Relaxed structures: amorphous SiO2/HfO2 with an oxide layer of 50% Ac and 50% Al

Each slab has the added oxide between SiO2 below and HfO2 above. Learned potentials melted, quenched and relaxed it. DFT then relaxed only its middle, for up to 12 steps.

A slab (Ac4Al4Hf24O108Si24), relaxed in r2SCAN:
164
Lattice="10.5 0 0 0 10.5 0 0 0 29" pbc="T T F"
O 4.412 6.795 5.185
O 7.144 5.593 5.286
O 6.762 8.245 5.324
O 9.366 8.758 5.333
O 7.743 0.365 5.519
O 1.712 7.989 5.515
O 1.966 5.513 5.721
Si 6.051 6.814 5.7
O 9.973 4.476 5.767
Si 2.872 6.86 5.905
Si 7.913 9.271 5.913
O 7.751 3.126 6.064
Si 8.308 4.665 6.09
O 5.55 1.588 6.194
Si 0.274 8.526 6.153
Si 7.18 1.645 6.394
Si 0.908 4.649 6.627
O 0.64 10.018 6.644
O 3.124 0.401 6.745
O 1.903 3.441 7.15
Si 4.538 0.977 7.312
O 5.881 6.712 7.312
O 10.245 7.582 7.353
O 8.402 5.485 7.487
O 3.268 7.054 7.483
Si 1.796 0.036 7.615
O 7.734 9.245 7.562
O 4.245 4.676 7.687
O 7.498 1.3 7.972
O 0.429 5.288 8.059
Si 4.544 6.226 8.07
Si 9.655 6.299 8.138
Si 3.195 3.532 8.162
O 5.365 10.351 8.163
O 4.045 2.17 8.27
O 1.057 1.199 8.51
Si 6.973 10.341 8.521
O 2.264 9.379 8.661
O 9.211 6.861 9.537
O 2.388 3.385 9.605
O 4.857 6.439 9.606
Si 1.529 1.993 9.874
O 6.947 9.778 10.024
Si 2.72 9.777 10.267
O 2.45 0.856 10.578
O 4.319 9.671 10.665
O 0.269 2.367 10.829
O 7.229 5.816 10.928
Si 5.68 6.298 10.977
Si 8.657 6.63 11.026
Si 5.828 9.37 11.193
O 1.807 8.937 11.331
O 5.734 7.783 11.607
O 4.794 5.147 11.733
O 2.123 5.619 11.694
O 9.809 5.677 11.708
O 8.527 8.034 11.73
O 9.423 0.422 12.098
Si 10.002 1.903 12.198
O 6.597 10.12 12.434
Si 3.373 4.932 12.48
Si 0.703 5.817 12.466
Al 8.384 9.589 12.459
O 8.915 2.942 12.732
O 2.869 3.397 12.839
Si 1.839 8.574 12.944
O 3.324 7.967 13.148
O 0.791 7.256 13.219
O 0.675 1.978 13.411
O 0.741 4.696 13.682
Si 1.575 3.257 13.857
O 6.421 3.478 13.868
O 3.749 5.434 13.995
O 1.374 9.631 14.03
O 8.895 9.18 14.13
Al 8.152 3.554 14.154
O 6.372 8.418 14.527
Al 5.178 4.448 14.585
Hf 4.488 7.649 14.674
Ac 6.062 1.01 14.897
O 8.53 5.122 14.854
O 4.276 9.711 15.101
O 5.771 5.975 15.234
Si 7.776 8.731 15.205
O 1.842 3.114 15.423
O 8.301 2.457 15.623
Ac 0.092 0.314 15.662
O 4.603 3.187 15.652
Ac 0.096 6.431 15.822
Al 7.337 5.818 15.913
O 8.176 7.376 16.099
O 3.187 7.505 16.197
O 7.754 9.963 16.245
Hf 3.194 3.609 16.911
O 2.31 0.722 17.012
Hf 3.742 9.802 16.957
O 5.249 0.72 17.145
O 0.236 8.689 17.071
O 9.881 4.514 17.23
O 7.073 4.916 17.45
Hf 8.33 3.336 17.515
O 1.753 5.157 17.492
O 4.361 5.135 17.621
O 5.153 8.487 17.872
O 0.076 1.512 18.039
Hf 3.015 6.621 18.073
O 7.683 1.523 18.438
Ac 7.695 8.485 18.405
O 3.773 2.586 18.491
O 2.62 8.599 18.503
O 9.736 6.809 18.728
Hf 2.068 1.398 18.919
Hf 5.574 1.406 19.034
Hf 0.153 4.922 19.109
Hf 0.505 8.481 19.05
Hf 5.659 5.172 19.226
O 3.828 0.191 19.295
O 9.186 3.45 19.426
O 9.349 9.799 19.415
Hf 9.375 1.295 19.554
O 1.436 3.239 19.707
O 6.248 3.288 19.687
O 1.508 6.623 19.684
O 4.208 6.678 19.676
Hf 4.428 8.788 19.674
O 6.825 6.634 19.776
O 6.287 10.095 19.803
O 1.304 10.303 19.843
O 0.13 1.463 21.379
O 5.376 1.464 21.403
O 0.128 4.962 21.379
O 5.375 4.963 21.402
O 0.128 8.462 21.379
O 5.375 8.463 21.403
O 2.658 1.456 21.588
O 7.903 1.466 21.587
O 2.656 4.958 21.585
O 7.902 4.963 21.587
O 2.657 8.459 21.588
O 7.9 8.464 21.589
Hf 1.543 3.207 21.864
Hf 6.787 3.213 21.885
Hf 1.542 6.709 21.864
Hf 6.787 6.712 21.884
Hf 1.543 10.208 21.867
Hf 6.787 10.214 21.884
Hf 4.123 1.457 22.986
Hf 9.38 1.462 22.967
Hf 4.122 4.957 22.984
Hf 9.38 4.961 22.966
Hf 4.123 8.457 22.986
Hf 9.379 8.462 22.966
O 0.173 3.209 23.335
O 0.172 6.713 23.333
O 0.17 10.212 23.334
O 2.975 3.208 23.402
O 5.418 3.211 23.36
O 8.233 3.214 23.403
O 2.975 6.707 23.402
O 5.418 6.709 23.359
O 8.233 6.712 23.401
O 2.974 10.207 23.407
O 5.418 10.211 23.358
O 8.232 10.215 23.401

A slab (Ac4Al4Hf24O108Si24), relaxed in r2SCAN:
164
Lattice="10.5 0 0 0 10.5 0 0 0 29" pbc="T T F"
O 4.008 6.889 5.126
O 0.987 2.714 5.264
O 1.86 5.415 5.252
O 1.375 8.033 5.31
O 0.278 0.039 5.456
O 5.607 4.732 5.496
O 6.736 7.254 5.511
Si 2.464 6.873 5.723
O 9.162 8.438 5.664
O 5.872 1.86 5.847
Si 5.41 6.345 5.82
Si 0.933 4.253 5.885
O 9.908 4.815 5.991
Si 0.179 8.973 5.963
Si 1.073 1.298 6.115
O 6.916 9.828 6.109
O 2.594 0.757 6.337
Si 6.163 3.413 6.313
O 7.766 3.491 6.332
Si 7.649 8.38 6.301
Si 6.219 0.589 6.844
Si 8.824 4.387 7.131
O 2.664 7.051 7.343
O 1.383 4.031 7.415
O 5.21 6.527 7.419
O 4.829 0.07 7.54
O 0.527 1.597 7.645
O 0.377 8.959 7.561
Si 3.307 0.58 7.792
O 5.564 3.476 7.814
O 8.032 5.595 7.811
O 7.77 8.082 7.912
O 7.292 1.156 7.956
Si 3.836 6.4 8.27
O 3.392 2.081 8.414
Si 0.557 3.048 8.394
O 9.531 3.603 8.372
O 3.46 4.846 8.392
Si 4.21 3.451 8.678
O 2.446 10.055 8.754
Si 7.919 6.814 8.877
Si 0.737 9.712 8.918
O 9.809 0.044 9.042
Si 8.273 0.55 9.21
O 4.054 6.976 9.74
O 9.259 7.065 9.702
O 1.02 3.018 9.942
O 6.696 6.569 9.894
O 7.471 9.957 10.062
O 8.56 1.798 10.218
O 4.707 3.53 10.234
O 0.717 8.834 10.264
O 5.158 0.964 10.53
Si 5.364 6.969 10.725
Si 10.268 7.622 10.833
Al 6.079 10.038 11.039
O 0.784 6.402 11.056
Si 5.4 2.403 11.205
O 5.405 8.48 11.258
Si 0.856 2.914 11.566
Si 8.408 2.267 11.721
O 6.891 2.897 11.721
O 5.178 5.824 11.878
O 9.754 3.18 12.045
O 1.365 1.54 12.148
O 9.487 8.046 12.188
O 1.809 4.135 12.258
O 4.434 2.592 12.504
Al 1.259 5.83 12.555
O 6.011 0.18 12.73
Hf 3.964 4.539 12.733
Ac 3.216 0.29 12.896
O 8.403 1.183 12.993
O 2.874 6.307 13.139
Al 9.369 7.291 13.741
Si 7.167 0.394 13.818
O 0.22 6.183 13.852
O 4.912 8.01 13.857
O 2.356 8.78 13.853
Si 3.378 7.597 14.049
O 7.747 6.616 14.106
Al 6.535 7.859 14.407
O 7.355 9.413 14.488
O 4.239 4.313 14.647
O 3.361 1.371 15.019
O 6.942 1.328 15.132
Ac 9.225 2.496 15.423
O 9.54 7.975 15.421
O 9.81 0.194 15.642
O 3.313 6.986 15.586
O 9.523 4.883 15.778
Hf 3.658 2.944 15.966
O 6.341 7.394 16.137
Hf 7.875 5.798 16.17
Ac 0.974 6.369 16.288
Si 9.802 9.289 16.379
O 1.909 3.707 16.53
O 7.072 4.009 16.475
Hf 4.566 7.087 17.092
Ac 6.603 10.324 17.106
O 0.601 8.762 17.243
O 4.697 2.428 17.7
O 8.785 9.405 17.71
O 9.856 2.366 17.824
O 4.68 8.949 17.782
O 5.167 5.351 17.994
O 8.273 6.293 18.024
Hf 6.367 3.606 18.307
O 0.363 5.254 18.297
Hf 1.076 3.319 18.367
O 2.991 6.777 18.375
O 2.136 1.604 18.649
O 7.206 1.681 18.557
Hf 10.474 9.112 19.188
O 7.882 3.983 19.528
Hf 9.329 5.526 19.504
O 1.89 9.271 19.472
Hf 3.727 2.09 19.581
Hf 8.909 2.088 19.589
O 2.607 3.949 19.585
Hf 3.88 5.491 19.644
Hf 3.754 8.979 19.625
O 4.648 0.282 19.995
O 9.99 0.382 20.031
O 10.297 3.609 20.116
O 5.095 3.735 20.061
O 10.147 7.337 20.067
O 4.809 7.292 20.163
O 8.951 2.038 21.747
O 8.954 5.54 21.744
O 8.95 9.049 21.744
O 3.7 2.035 21.758
O 3.7 5.534 21.758
O 3.696 9.042 21.759
O 0.982 2.039 21.95
O 0.983 5.537 21.946
O 6.228 5.54 21.945
O 6.226 9.039 21.945
O 6.228 2.036 21.952
O 0.98 9.041 21.951
Hf 5.112 0.288 22.241
Hf 10.366 0.291 22.232
Hf 5.115 3.787 22.238
Hf 10.368 3.787 22.229
Hf 5.114 7.288 22.239
Hf 10.37 7.288 22.227
Hf 2.452 2.036 23.344
Hf 7.706 2.037 23.335
Hf 2.451 5.534 23.342
Hf 7.705 5.54 23.329
Hf 2.45 9.038 23.345
Hf 7.703 9.04 23.331
O 3.748 0.287 23.72
O 8.999 0.291 23.707
O 3.748 3.784 23.715
O 8.999 3.79 23.7
O 3.749 7.287 23.715
O 9.001 7.291 23.697
O 1.304 0.289 23.765
O 6.558 0.286 23.764
O 1.304 3.788 23.765
O 6.559 3.792 23.76
O 1.307 7.286 23.76
O 6.56 7.29 23.758

A slab (Ac4Al4Hf24O108Si24), relaxed in r2SCAN:
164
Lattice="10.5 0 0 0 10.5 0 0 0 29" pbc="T T F"
O 7.545 0.778 5.19
O 10.329 0.141 5.306
O 1.851 8.677 5.418
O 4.796 1.503 5.534
O 2.401 5.958 5.636
O 2.276 0.732 5.684
O 6.737 3.185 5.702
Si 8.825 0.057 5.918
Si 6.364 1.635 5.947
O 4.416 7.71 5.919
O 8.548 8.969 5.913
Si 1.202 10.078 6.011
O 6.147 5.694 6.113
Si 2.773 7.508 6.071
O 2.776 3.269 6.194
Si 3.366 1.736 6.301
O 0.393 4.509 6.65
Si 2.027 4.667 6.603
Si 6.69 4.343 6.814
O 9.346 6.672 6.854
Si 5.548 6.995 6.875
Si 8.456 7.984 7.179
O 8.212 4.478 7.357
O 6.854 7.806 7.387
O 8.913 0.657 7.45
O 6.475 1.238 7.529
Si 9.656 5.201 7.465
O 0.888 9.844 7.601
O 2.497 7.604 7.67
O 3.584 1.217 7.816
O 5.593 3.934 7.956
O 2.55 5.073 8.091
O 4.798 6.534 8.235
Si 7.773 1.135 8.512
O 9.142 8.653 8.483
Si 3.217 6.475 8.581
Si 0.05 9.358 8.904
O 10.115 5.268 9.013
O 8.196 2.562 9.132
Si 3.776 0.957 9.395
O 0.524 2.872 9.516
Si 5.233 3.622 9.524
O 10.296 0.338 9.626
O 7.503 0.199 9.824
O 4.944 2.039 9.768
O 4.225 9.955 9.954
O 2.351 1.13 10.147
O 3.909 4.299 10.09
O 0.77 8.568 10.092
Si 0.134 4.29 10.17
O 2.977 6.669 10.156
Si 0.756 1.459 10.28
O 6.542 4.109 10.396
Si 7.921 3.302 10.533
Si 2.969 5.267 11
O 9.257 4.056 11.083
O 1.377 4.796 11.058
Si 7.265 0.584 11.382
Si 4.744 9.689 11.49
O 5.714 0.462 11.707
O 7.731 2.134 11.664
O 0.371 1.471 11.836
O 5.618 8.356 11.853
Ac 1.114 9.255 12.342
O 3.56 5.38 12.435
O 8.059 10.276 12.553
O 3.61 9.79 12.659
O 6.672 6.19 12.972
Si 5.953 7.576 13.267
Ac 9.584 2.464 13.633
O 1.089 7.188 13.583
O 9.316 5.32 13.765
O 3.386 1.594 14.06
Al 7.624 5.262 14.061
Si 7.396 10.156 14.106
Al 4.251 0.105 14.226
O 4.669 7.464 14.227
O 7.043 8.509 14.24
O 5.965 0.327 14.275
O 0.818 0.579 14.421
O 1.268 3.134 14.547
Ac 2.567 5.333 14.485
Al 10.221 6.634 14.521
O 7.323 3.608 14.675
Si 1.978 1.696 14.816
O 8.483 0.344 15.059
O 9.401 7.998 15.257
O 7.242 5.92 15.703
O 3.835 9.709 15.704
O 0.448 5.724 15.866
Al 4.39 8.027 15.874
O 2.246 1.386 16.389
O 3.393 6.652 16.4
Hf 7.812 7.7 16.388
Hf 6.95 4.067 16.582
Ac 10.474 10.414 16.802
O 5.779 7.962 16.971
O 6.387 2.34 17.419
O 8.759 4.112 17.49
O 5.17 4.59 17.608
O 1.984 9.196 17.557
O 8.258 9.336 17.59
Hf 3.285 0.266 17.748
O 1.91 4.146 17.652
Hf 0.042 5.312 17.705
O 9.191 6.889 17.842
O 5.277 10.237 18.007
O 8.997 1.419 18.144
Hf 3.384 5.577 18.083
Hf 7.122 0.558 18.211
O 1.39 1.109 18.739
O 1.398 6.458 18.673
O 3.812 1.964 18.823
Hf 5.411 8.412 19.113
Hf 1.958 2.856 19.249
Hf 5.403 3.161 19.236
O 3.819 7.167 19.19
Hf 8.644 3.022 19.308
O 6.944 7.178 19.272
Hf 8.63 8.201 19.335
Hf 1.909 8.29 19.301
O 0.022 3.974 19.586
O 0.029 9.091 19.64
O 7.104 4.295 19.726
O 3.487 9.63 19.723
O 6.943 1.773 19.771
O 3.613 4.308 19.782
O 7.143 9.646 19.793
O 1.822 3.099 21.407
O 5.323 3.098 21.405
O 8.825 3.1 21.403
O 5.324 8.348 21.4
O 1.815 8.35 21.4
O 8.834 8.35 21.4
O 1.822 0.377 21.594
O 5.323 0.374 21.596
O 8.825 0.377 21.591
O 1.821 5.625 21.596
O 5.322 5.623 21.597
O 8.823 5.626 21.592
Hf 0.071 4.508 21.888
Hf 3.57 4.509 21.89
Hf 7.073 4.51 21.887
Hf 0.073 9.758 21.885
Hf 3.57 9.763 21.883
Hf 7.076 9.761 21.882
Hf 1.822 1.843 22.989
Hf 5.324 1.845 22.987
Hf 8.825 1.844 22.985
Hf 1.82 7.097 22.984
Hf 5.323 7.096 22.983
Hf 8.825 7.096 22.983
O 0.073 0.693 23.413
O 3.572 0.697 23.411
O 7.074 0.696 23.41
O 0.069 3.136 23.361
O 3.573 3.139 23.363
O 7.075 3.138 23.358
O 0.07 5.944 23.412
O 3.571 5.95 23.412
O 7.073 5.948 23.41
O 0.073 8.388 23.363
O 3.569 8.389 23.351
O 7.075 8.389 23.352

A slab (Ac4Al4Hf24O108Si24), relaxed in r2SCAN:
164
Lattice="10.5 0 0 0 10.5 0 0 0 29" pbc="T T F"
O 6.318 6.711 5.24
O 3.939 5.173 5.263
O 8.316 8.392 5.418
O 1.421 1.264 5.494
O 9.181 1.003 5.56
O 1.202 4.577 5.558
O 3.978 0.631 5.695
O 5.67 9.144 5.726
O 0.269 9.429 5.694
O 8.992 4.563 5.756
O 10.44 6.802 5.766
O 6.534 1.057 5.919
Si 5.37 5.598 5.932
Si 6.825 8.054 6.001
Si 0.126 0.5 6.077
O 6.305 4.277 6.088
Si 9.786 8.22 6.125
Si 2.709 4.539 6.151
Si 10.389 5.257 6.239
Si 5.329 0.082 6.369
Si 2.78 1.459 6.363
O 3.137 3.019 6.448
Si 7.97 1.132 6.641
Si 7.769 4.099 6.746
O 8.038 2.604 7.277
O 4.993 6.322 7.332
O 2.613 5.385 7.535
O 7.034 8.044 7.63
O 0.086 0.824 7.69
O 9.595 8.329 7.74
O 8.042 10.459 7.753
O 2.591 0.856 7.864
O 10.423 5.112 7.873
O 5.168 0.045 7.992
O 7.86 4.992 8.096
Si 8.206 8.943 8.319
Si 3.793 6.082 8.375
O 3.251 7.622 8.735
Si 1.27 0.757 8.791
Si 9.235 4.966 8.965
Si 4.883 0.643 9.442
O 1.505 9.683 9.418
O 4.343 5.233 9.592
O 4.266 2.15 9.776
O 9.006 3.513 9.772
Si 2.873 8.821 9.778
O 7.98 8.773 9.89
O 1.265 1.869 9.95
O 3.899 10.056 10.106
O 6.766 6.384 10.25
O 6.245 1.025 10.317
O 9.564 5.687 10.441
Si 5.575 5.371 10.648
O 6.137 3.865 10.801
Si 5.487 2.392 10.883
Si 7.141 7.844 10.96
Si 9.307 4.168 11.242
O 3.031 8.019 11.208
O 5.642 8.448 11.271
Si 1.069 2.162 11.568
O 0.196 3.509 11.718
O 4.81 6.022 11.93
Si 4.452 7.617 11.988
O 0.592 0.696 12.097
O 7.962 7.735 12.281
O 5.046 2.134 12.4
O 2.307 2.647 12.536
O 8.439 4.272 12.573
Ac 10.123 7.269 12.952
Ac 2.933 0.032 13.331
O 8.845 1.529 13.497
O 4.204 8 13.522
O 1.631 8.553 13.526
Al 10.143 0.438 13.636
O 2.01 5.707 13.656
Al 2.46 3.975 13.795
Si 5.163 2.507 14.009
Al 8.354 3.115 13.988
Al 2.685 7.316 14.143
O 4.099 3.68 14.363
O 9.688 9.352 14.364
O 6.653 2.882 14.455
O 1.072 0.913 14.61
O 4.714 1.1 14.7
O 9.999 6.66 15.149
O 9.37 3.472 15.388
O 1.577 3.815 15.386
O 2.565 7.121 15.844
Hf 0.285 2.145 16.013
Hf 0.971 5.748 15.961
Si 9.469 9.407 16.01
O 9.415 0.52 16.215
Ac 6.77 0.613 16.277
O 8.016 8.746 16.428
O 10.322 8.68 17.224
O 1.979 1.703 17.341
Ac 3.625 3.792 17.275
O 7.247 2.606 17.492
O 4.835 1.72 17.61
O 7.559 5.632 17.65
O 10.136 5.578 17.612
O 4.804 5.935 17.623
O 4.811 9.247 17.628
O 2.142 5.688 17.672
O 2.27 9.194 17.731
O 10.069 2.518 17.811
Hf 8.728 7.285 17.831
Hf 3.346 7.422 17.957
Hf 3.378 0.315 18.14
Hf 8.607 3.939 18.087
O 7.029 0.307 18.777
O 7.192 7.618 19.087
Hf 6.127 2.203 19.22
Hf 6.045 5.701 19.166
Hf 0.752 9.167 19.203
Hf 0.821 2.032 19.3
O 1.938 3.745 19.289
Hf 0.91 5.495 19.31
Hf 5.979 9.217 19.29
O 4.794 3.885 19.511
O 1.926 7.378 19.452
O 2.034 0.387 19.61
O 7.273 3.947 19.599
O 9.849 7.47 19.564
O 10.035 0.318 19.671
O 4.652 7.43 19.685
O 4.66 0.394 19.771
O 9.901 4.025 19.756
O 0.58 5.662 21.35
O 0.579 2.153 21.352
O 5.83 2.153 21.354
O 5.83 5.658 21.354
O 0.581 9.16 21.351
O 5.83 9.159 21.354
O 3.302 2.163 21.547
O 8.552 2.164 21.547
O 3.303 5.662 21.548
O 8.551 5.662 21.546
O 3.302 9.162 21.547
O 8.554 9.161 21.547
Hf 4.418 0.412 21.837
Hf 9.668 0.412 21.835
Hf 4.417 3.913 21.84
Hf 9.665 3.914 21.837
Hf 4.417 7.413 21.837
Hf 9.668 7.412 21.835
Hf 1.832 2.159 22.936
Hf 7.082 2.16 22.938
Hf 1.831 5.661 22.936
Hf 7.082 5.661 22.938
Hf 1.832 9.161 22.936
Hf 7.084 9.16 22.937
O 0.538 0.412 23.308
O 5.79 0.413 23.309
O 0.539 3.913 23.306
O 5.789 3.911 23.311
O 0.538 7.413 23.308
O 5.789 7.415 23.31
O 2.979 0.411 23.36
O 8.23 0.411 23.36
O 2.98 3.911 23.364
O 8.23 3.913 23.363
O 2.98 7.411 23.361
O 8.231 7.41 23.362

A slab (Ac4Al4Hf24O108Si24), relaxed in r2SCAN:
164
Lattice="10.5 0 0 0 10.5 0 0 0 29" pbc="T T F"
O 1.486 5.811 5.066
O 2.027 2.975 5.322
O 1.448 0.438 5.36
O 0.643 8.482 5.423
O 9.312 0.175 5.741
O 3.98 1.221 5.738
O 10.128 4.132 5.819
Si 1.259 4.335 5.78
O 6.756 0.891 5.903
Si 1.515 7.2 5.976
O 5.111 9.277 5.984
Si 0.287 9.986 5.982
Si 2.407 1.551 6.056
O 3.102 7.544 6.189
Si 5.26 0.381 6.309
Si 8.188 0.898 6.715
Si 4.492 8.036 6.867
O 8.543 2.497 7.042
O 7.865 5.227 6.996
Si 9.067 4.085 7.075
O 5.612 6.841 7.063
O 1.867 4.511 7.283
O 0.76 6.857 7.382
O 0.387 9.993 7.606
O 2.063 1.444 7.686
O 5.217 0.581 7.909
Si 6.961 6.324 7.862
O 8.077 10.421 8.06
Si 0.943 5.465 8.203
O 10.018 4.666 8.326
O 7.754 7.709 8.294
O 4.125 8.691 8.324
Si 0.948 0.635 8.607
Si 4.861 9.972 9.017
Si 7.822 9.153 9.059
O 10.242 1.562 9.182
O 6.758 5.39 9.201
O 1.673 5.815 9.592
O 6.242 9.376 9.591
O 1.691 10.485 9.861
O 8.473 3.295 10.2
O 4.223 0.084 10.365
Si 7.566 4.681 10.44
Si 9.796 2.381 10.53
O 8.543 9.253 10.451
O 0.597 3.284 10.878
Si 2.741 0.31 11.025
O 8.531 5.843 11.032
Si 1.944 5.937 11.181
O 6.375 4.273 11.466
O 2.678 1.828 11.558
O 2.973 7.144 11.565
O 2.629 4.552 11.72
O 9.693 1.329 11.797
Si 1.826 3.162 11.921
O 0.543 6.201 11.925
Ac 6.782 9.903 12.032
O 2.532 9.704 12.153
O 6.66 1.743 12.261
Si 9.51 5.849 12.341
Si 6.295 3.22 12.698
Si 3.158 8.307 12.697
O 9.485 4.261 12.796
O 4.695 8.594 13.172
Si 9.622 0.768 13.34
O 8.719 9.939 13.432
O 1.343 2.993 13.469
O 9.051 6.832 13.502
O 4.917 3.321 13.555
O 7.29 3.962 13.881
O 2.298 7.953 14.036
O 0.447 0.393 14.196
O 8.861 1.953 14.191
Si 8.873 3.586 14.151
O 3.338 0.865 14.5
Al 4.529 2.089 14.761
Si 1.115 3.749 14.909
O 2.018 5.052 14.931
O 5.866 0.972 15.067
Al 1.759 0.922 15.209
O 10.033 4.055 15.214
Al 2.313 6.714 15.249
Ac 9.498 8.345 15.251
Ac 5.718 5.095 15.629
Ac 4.469 9.341 15.599
Al 7.285 1.363 15.989
O 1.601 2.589 15.985
O 3.907 6.854 16.005
O 4.241 3.171 16.133
O 7.572 6.839 16.142
O 7.674 3.08 16.232
O 8.079 10.303 16.235
O 2.078 10.243 16.493
O 1.345 7.163 16.639
O 6.683 1.375 17.832
Hf 3.003 3.193 17.761
O 4.063 5.039 17.919
O 6.644 4.95 17.927
O 6.454 8.593 17.899
O 4.055 1.326 17.961
O 9.146 8.425 17.962
O 9.174 1.476 18.09
O 9.157 5.068 18.051
Hf 2.716 6.622 18.058
Hf 7.755 6.747 18.083
O 3.63 8.584 18.123
Hf 8.001 3.288 18.19
Hf 7.823 10.157 18.259
O 1.606 4.655 18.354
Hf 2.633 10.455 18.395
O 1.647 1.85 18.689
O 1.16 6.95 19.397
Hf 5.377 1.487 19.514
Hf 5.311 4.972 19.535
Hf 0.012 5.134 19.476
Hf 5.199 8.493 19.529
O 1.033 10.007 19.474
Hf 10.44 1.363 19.551
Hf 10.33 8.408 19.592
O 6.582 3.192 19.711
O 6.385 6.769 19.664
O 3.972 3.224 19.841
O 6.405 10.232 19.802
O 9.541 3.27 19.926
O 3.883 6.686 19.958
O 9.143 6.728 20.02
O 9.097 10.189 20.002
O 3.9 10.271 20.058
O 5.085 1.476 21.662
O 10.332 1.485 21.65
O 5.089 4.978 21.66
O 10.334 4.983 21.654
O 5.09 8.47 21.665
O 10.337 8.48 21.655
O 2.559 1.471 21.846
O 2.559 4.97 21.848
O 7.805 1.486 21.854
O 7.807 4.988 21.859
O 2.563 8.47 21.853
O 7.808 8.482 21.857
Hf 3.675 3.223 22.139
Hf 8.921 3.235 22.139
Hf 3.677 6.719 22.143
Hf 8.923 6.734 22.143
Hf 3.675 10.222 22.145
Hf 8.92 10.235 22.137
Hf 1.085 1.473 23.234
Hf 6.337 1.481 23.248
Hf 1.087 4.971 23.238
Hf 6.336 4.981 23.25
Hf 1.087 8.471 23.239
Hf 6.338 8.478 23.252
O 5.042 3.23 23.617
O 10.293 3.231 23.61
O 5.039 6.722 23.625
O 10.291 6.729 23.616
O 5.039 10.228 23.623
O 10.29 10.235 23.608
O 2.235 3.22 23.661
O 7.485 3.232 23.67
O 2.232 6.718 23.662
O 7.485 6.734 23.676
O 2.23 10.221 23.662
O 7.482 10.232 23.667

A slab (Ac4Al4Hf24O108Si24), relaxed in r2SCAN:
164
Lattice="10.5 0 0 0 10.5 0 0 0 29" pbc="T T F"
O 3.78 10.468 5.086
O 1.109 0.936 5.165
O 6.567 9.819 5.345
O 9.047 0.356 5.375
O 8.426 7.992 5.503
Si 2.573 0.771 5.846
Si 8.095 9.594 5.877
Si 10.237 1.318 6
O 10.096 2.97 6.01
O 6.473 6.124 6.002
Si 5.128 10.182 6.01
O 3.135 2.263 6.184
O 8.878 5.301 6.249
Si 7.968 6.648 6.359
O 5.051 3.951 6.529
O 5.435 1.147 6.692
O 4.681 8.892 6.895
Si 4.541 2.48 6.98
Si 9.962 4.317 6.972
Si 5.628 5.337 7.152
O 0.673 5.413 7.252
O 2.347 10.496 7.281
O 8.275 9.634 7.49
O 10.433 0.871 7.554
O 2.32 7.533 7.67
O 4.578 6.407 7.76
O 7.896 7.128 7.928
Si 3.906 7.888 7.909
Si 0.96 6.769 8.146
O 10.276 7.886 8.133
Si 1.273 0.52 8.386
O 9.624 3.639 8.419
O 6.603 4.826 8.351
Si 8.754 8.41 8.442
O 4.354 2.448 8.587
O 1.844 1.901 9.04
O 4.329 8.37 9.386
Si 3.163 2.594 9.664
O 1.171 6.261 9.665
O 1.029 10.046 9.659
O 2.843 4.178 9.82
Si 6.742 5.048 9.934
O 8.217 8.772 9.901
Si 9.233 3.683 10.033
O 6.765 0.636 10.257
O 8.348 5.048 10.296
O 8.222 2.511 10.449
O 6.044 6.427 10.413
O 6.028 3.681 10.493
Si 2.318 5.522 10.512
Si 4.786 7.436 10.633
Si 6.69 2.205 10.84
Si 7.926 10.107 10.79
O 3.513 6.504 10.942
O 9.39 0.231 10.971
O 3.645 1.904 11.041
O 10.398 3.407 11.154
Si 0.438 10.263 11.194
O 5.061 8.501 11.817
O 1.031 1.114 11.898
O 1.63 5.205 11.933
O 0.652 8.989 12.129
O 7.464 9.589 12.247
O 5.957 1.996 12.282
Si 0.264 2.43 12.448
Si 4.338 2.192 12.512
O 3.906 3.784 12.765
Si 6.28 8.707 12.872
Si 2.446 4.37 13.102
O 6.75 7.226 13.297
O 1.39 3.174 13.413
O 9.593 2.089 13.505
Ac 0.611 7.278 13.741
O 3.892 1.326 13.761
O 2.49 5.576 14.14
O 5.85 9.37 14.307
O 7.05 1.976 15.149
Hf 6.166 7.09 15.208
Al 6.453 0.295 15.291
Hf 9.046 1.837 15.404
O 7.076 5.398 15.544
O 8.174 10.256 15.546
O 9.121 7.282 15.702
O 1.659 7.424 15.733
Ac 2.74 1.311 15.862
O 3.371 3.694 16.017
O 9.155 3.777 16.076
O 4.562 6.532 16.124
Al 8.693 5.517 16.155
Hf 2.644 5.567 16.176
O 0.215 1.01 16.286
Al 8.333 8.787 16.463
O 5.358 0.566 16.597
Ac 5.728 3.517 16.719
O 0.738 5.051 16.667
O 6.729 8.115 16.794
O 8.839 5.641 17.927
Ac 0.387 7.362 17.893
O 9.024 2.02 18.044
O 9.128 9.253 17.983
O 1.519 9.595 17.95
O 3.766 1.695 18.053
Hf 10.229 3.876 18.054
O 3.153 6.137 18.109
Hf 5.064 7.226 18.285
O 4.323 9.196 18.284
Al 5.114 0.4 18.395
Hf 0.167 0.558 18.394
O 1.146 2.424 18.439
O 6.14 5.472 18.484
O 6.266 2.635 18.795
O 6.778 0.131 19.18
O 0.813 5.042 19.228
O 6.741 7.682 19.456
Hf 7.753 5.83 19.641
Hf 2.759 9.3 19.633
Hf 7.81 2.019 19.661
Hf 2.812 2.107 19.709
Hf 8.027 9.157 19.772
O 1.666 7.652 19.906
O 1.602 0.47 19.972
O 8.772 3.925 19.956
Hf 2.481 5.777 19.977
O 9.304 0.388 20.088
O 4.183 0.483 20.133
O 4.157 7.313 20.139
O 9.163 7.384 20.096
O 3.51 3.966 20.161
O 0.6 2.191 21.732
O 5.853 2.192 21.738
O 0.603 5.687 21.73
O 5.852 5.693 21.738
O 0.602 9.188 21.732
O 5.856 9.188 21.736
O 3.328 2.194 21.934
O 8.573 2.192 21.926
O 3.326 5.695 21.933
O 8.575 5.695 21.925
O 3.325 9.196 21.934
O 8.577 9.192 21.926
Hf 4.441 0.444 22.225
Hf 9.691 0.444 22.214
Hf 4.442 3.946 22.223
Hf 9.69 3.943 22.212
Hf 4.439 7.446 22.224
Hf 9.692 7.443 22.213
Hf 1.854 2.193 23.318
Hf 7.107 2.191 23.32
Hf 1.853 5.691 23.319
Hf 7.109 5.693 23.32
Hf 1.852 9.192 23.32
Hf 7.109 9.19 23.32
O 0.561 0.443 23.687
O 3.001 0.444 23.749
O 5.815 0.442 23.695
O 8.256 0.442 23.741
O 0.56 3.944 23.686
O 3.002 3.943 23.746
O 5.814 3.946 23.695
O 8.255 3.943 23.738
O 0.56 7.443 23.687
O 3 7.443 23.747
O 5.813 7.448 23.694
O 8.257 7.441 23.743
